Relaxed surfaces of Cs8AsMo3O16 (P-1)

Miller indices refer to the conventional cell with roughly a = 8.5 Å, b = 13.1 Å, c = 11.6 Å, alpha = 90.0°, beta = 90.0°, gamma = 90.0°. A slab's termination, or an adsorbate's site, needn't be the most stable one. Unless it was free, the lattice is the bulk crystal's, which may come from another functional.

A (100) slab (2 As, 16 Cs, 6 Mo and 32 O atoms, net moment 2 μB), relaxed in r2SCAN with the first 20 atoms held:
56
Lattice="11.5254 0 0 0.1522 13.1302 0 0 0 25.0512" pbc="T T F"
O 6.59 8.151 10.823
O 4.18 9.725 10.776
O 4.096 3.099 10.95
O 6.434 1.589 10.964
Cs 6.858 11.557 10.971
Cs 6.74 4.932 11.108
O 10.702 5.046 12.394
O 10.857 11.585 12.389
Cs 9.171 1.706 12.491
Cs 9.274 8.281 12.485
Cs 2.477 5.067 12.566
Cs 2.58 11.641 12.56
O 0.893 1.763 12.662
O 1.049 8.302 12.657
Cs 5.011 8.416 13.944
Cs 4.892 1.79 14.08
O 7.655 10.249 14.101
O 5.317 11.759 14.087
O 5.161 5.197 14.229
O 7.571 3.623 14.275
Cs 8.291 8.303 8.381
O 5.273 8.498 8.352
Cs 8.103 1.698 8.501
O 4.861 1.606 8.661
Cs 1.346 1.723 9.753
Cs 1.243 8.286 9.786
O 0.676 4.768 9.976
O 9.925 6.539 10.035
O 0.807 11.537 9.951
O 9.506 3.67 10.12
Mo 4.977 8.308 10.076
O 9.8 10.135 10.1
O 9.842 13.031 10.079
As 4.872 1.742 10.378
O 4.032 6.862 10.446
O 3.995 0.298 10.616
Mo 10.589 4.998 10.626
Mo 10.714 11.573 10.626
Mo 1.037 1.775 14.425
Mo 1.161 8.35 14.425
O 7.756 13.05 14.435
O 7.719 6.486 14.605
As 6.878 11.605 14.673
O 2.244 9.678 14.931
O 1.909 0.317 14.972
O 1.95 3.213 14.951
Mo 6.773 5.039 14.976
O 1.825 6.809 15.017
O 10.944 1.811 15.101
O 11.074 8.58 15.075
Cs 10.507 5.062 15.265
Cs 10.405 11.625 15.298
O 6.89 11.742 16.39
Cs 3.647 11.65 16.55
O 6.478 4.85 16.699
Cs 3.46 5.044 16.671

A (100) slab with H added as an adsorbate (2 As, 16 Cs, 1 H, 6 Mo and 32 O atoms, net moment 1 μB), relaxed in r2SCAN with the first 32 atoms held:
57
Lattice="11.5254 0 0 0.1522 13.1302 0 0 0 25.0512" pbc="T T F"
Cs 8.291 8.303 7.131
O 5.273 8.498 7.102
Cs 8.103 1.698 7.251
O 4.861 1.606 7.411
Cs 1.346 1.723 8.503
Cs 1.243 8.286 8.536
O 0.676 4.768 8.726
O 0.807 11.537 8.701
O 9.925 6.539 8.785
Mo 4.977 8.308 8.826
O 9.8 10.135 8.85
O 9.842 13.031 8.829
O 9.506 3.67 8.87
As 4.872 1.742 9.128
O 4.032 6.862 9.196
O 3.995 0.298 9.366
Mo 10.589 4.998 9.376
Mo 10.714 11.573 9.376
O 4.18 9.725 9.526
O 6.59 8.151 9.573
O 6.434 1.589 9.714
O 4.096 3.099 9.7
Cs 6.858 11.557 9.721
Cs 6.74 4.932 9.858
O 10.702 5.046 11.144
O 10.857 11.585 11.139
Cs 9.171 1.706 11.241
Cs 9.274 8.281 11.235
Cs 2.477 5.067 11.316
Cs 2.58 11.641 11.31
O 0.893 1.763 11.412
O 1.049 8.302 11.407
Cs 5.196 8.262 12.549
Cs 5.074 1.585 12.619
O 7.566 12.751 12.563
O 7.469 6.151 12.736
O 5.015 4.623 12.892
O 5.162 11.34 12.91
Mo 1.018 1.771 13.177
Mo 1.161 8.347 13.173
O 7.599 10.044 13.264
As 6.782 11.488 13.322
O 7.529 3.384 13.547
Mo 6.609 4.889 13.646
O 2.267 0.607 13.694
O 1.453 3.402 13.748
O 2.385 7.172 13.711
O 1.628 9.979 13.716
O 10.973 1.328 13.832
O 11.103 7.954 13.828
Cs 10.308 4.974 14
Cs 10.344 11.439 13.96
O 6.695 12.038 15.061
H 7.217 12.849 15.093
O 6.297 5.365 15.308
Cs 3.482 11.586 15.273
Cs 3.315 5.018 15.361

A (100) slab with H added as an adsorbate (2 As, 16 Cs, 1 H, 6 Mo and 32 O atoms, net moment 1 μB), relaxed in r2SCAN with the first 32 atoms held:
57
Lattice="11.5254 0 0 0.1522 13.1302 0 0 0 25.0512" pbc="T T F"
Cs 8.291 8.303 7.131
O 5.273 8.498 7.102
Cs 8.103 1.698 7.251
O 4.861 1.606 7.411
Cs 1.346 1.723 8.503
Cs 1.243 8.286 8.536
O 0.676 4.768 8.726
O 0.807 11.537 8.701
O 9.925 6.539 8.785
Mo 4.977 8.308 8.826
O 9.8 10.135 8.85
O 9.842 13.031 8.829
O 9.506 3.67 8.87
As 4.872 1.742 9.128
O 4.032 6.862 9.196
O 3.995 0.298 9.366
Mo 10.589 4.998 9.376
Mo 10.714 11.573 9.376
O 4.18 9.725 9.526
O 6.59 8.151 9.573
O 6.434 1.589 9.714
O 4.096 3.099 9.7
Cs 6.858 11.557 9.721
Cs 6.74 4.932 9.858
O 10.702 5.046 11.144
O 10.857 11.585 11.139
Cs 9.171 1.706 11.241
Cs 9.274 8.281 11.235
Cs 2.477 5.067 11.316
Cs 2.58 11.641 11.31
O 0.893 1.763 11.412
O 1.049 8.302 11.407
Cs 4.886 1.936 12.618
Cs 5.283 8.591 12.558
O 7.663 10.73 12.56
O 7.371 3.806 12.722
O 5.248 12.079 12.705
O 5.052 5.528 12.871
Mo 0.969 1.767 13.181
Mo 1.165 8.322 13.172
O 7.466 0.181 13.493
O 7.67 6.584 13.451
As 6.696 11.729 13.483
Mo 6.637 5.159 13.606
O 2.039 3.086 13.725
O 2.403 9.503 13.674
O 1.603 0.208 13.754
O 10.862 2.004 13.8
O 1.595 6.701 13.765
O 11.107 8.743 13.81
Cs 10.419 5.104 14.012
Cs 10.362 11.611 13.984
H 7.484 0.482 14.409
O 6.488 11.362 15.089
O 6.321 4.721 15.278
Cs 3.563 11.612 15.306
Cs 3.363 5.097 15.387

A (100) slab (2 As, 16 Cs, 6 Mo and 32 O atoms, net moment 2 μB), relaxed in r2SCAN with the first 32 atoms held:
56
Lattice="11.5254 0 0 0.1522 13.1302 0 0 0 25.0512" pbc="T T F"
Cs 8.291 8.303 7.131
O 5.273 8.498 7.102
Cs 8.103 1.698 7.251
O 4.861 1.606 7.411
Cs 1.346 1.723 8.503
Cs 1.243 8.286 8.536
O 0.676 4.768 8.726
O 0.807 11.537 8.701
O 9.925 6.539 8.785
Mo 4.977 8.308 8.826
O 9.8 10.135 8.85
O 9.842 13.031 8.829
O 9.506 3.67 8.87
As 4.872 1.742 9.128
O 4.032 6.862 9.196
O 3.995 0.298 9.366
Mo 10.589 4.998 9.376
Mo 10.714 11.573 9.376
O 4.18 9.725 9.526
O 6.59 8.151 9.573
O 6.434 1.589 9.714
O 4.096 3.099 9.7
Cs 6.858 11.557 9.721
Cs 6.74 4.932 9.858
O 10.702 5.046 11.144
O 10.857 11.585 11.139
Cs 9.171 1.706 11.241
Cs 9.274 8.281 11.235
Cs 2.477 5.067 11.316
Cs 2.58 11.641 11.31
O 0.893 1.763 11.412
O 1.049 8.302 11.407
Cs 5.104 8.268 12.472
Cs 5.047 1.662 12.671
O 7.439 6.3 12.783
O 7.533 12.864 12.798
O 5.006 4.743 12.89
O 7.569 10.082 12.871
O 5.129 11.409 12.893
Mo 1.022 1.782 13.176
Mo 1.141 8.36 13.176
O 7.556 3.482 13.341
As 6.746 11.448 13.334
Mo 6.625 4.96 13.611
O 2.251 0.599 13.699
O 1.492 3.406 13.739
O 2.336 7.162 13.73
O 1.638 9.982 13.718
O 10.969 1.375 13.831
O 11.073 7.993 13.822
Cs 10.328 4.987 14.006
Cs 10.277 11.507 14.007
O 6.919 11.857 15.001
O 6.368 5.287 15.316
Cs 3.476 11.611 15.285
Cs 3.347 5.029 15.373

A (100) slab with H added as an adsorbate (2 As, 16 Cs, 1 H, 6 Mo and 32 O atoms, net moment 1 μB), relaxed in HSE06+D4 with the first 32 atoms held:
57
Lattice="11.5254 0 0 0.1522 13.1302 0 0 0 25.0512" pbc="T T F"
Cs 8.291 8.303 7.131
O 5.273 8.498 7.102
Cs 8.103 1.698 7.251
O 4.861 1.606 7.411
Cs 1.346 1.723 8.503
Cs 1.243 8.286 8.536
O 0.676 4.768 8.726
O 0.807 11.537 8.701
O 9.925 6.539 8.785
Mo 4.977 8.308 8.826
O 9.8 10.135 8.85
O 9.842 13.031 8.829
O 9.506 3.67 8.87
As 4.872 1.742 9.128
O 4.032 6.862 9.196
O 3.995 0.298 9.366
Mo 10.589 4.998 9.376
Mo 10.714 11.573 9.376
O 4.18 9.725 9.526
O 6.59 8.151 9.573
O 6.434 1.589 9.714
O 4.096 3.099 9.7
Cs 6.858 11.557 9.721
Cs 6.74 4.932 9.858
O 10.702 5.046 11.144
O 10.857 11.585 11.139
Cs 9.171 1.706 11.241
Cs 9.274 8.281 11.235
Cs 2.477 5.067 11.316
Cs 2.58 11.641 11.31
O 0.893 1.763 11.412
O 1.049 8.302 11.407
O 7.63 10.79 12.54
Cs 4.928 1.955 12.613
Cs 5.317 8.603 12.603
O 7.347 3.872 12.662
O 5.23 12.145 12.7
O 5.063 5.596 12.865
Mo 0.981 1.766 13.164
Mo 1.178 8.321 13.156
O 7.662 6.583 13.527
As 6.653 11.749 13.485
O 7.432 0.173 13.6
Mo 6.619 5.175 13.597
O 2.448 9.453 13.642
O 1.502 0.18 13.734
O 2.138 2.999 13.692
O 1.558 6.7 13.745
O 10.909 2.113 13.784
O 11.153 8.794 13.8
Cs 10.393 5.133 14.008
Cs 10.334 11.604 13.969
H 7.401 0.46 14.518
O 6.399 11.29 15.054
O 6.273 4.658 15.228
Cs 3.332 5.08 15.349
Cs 3.497 11.613 15.276
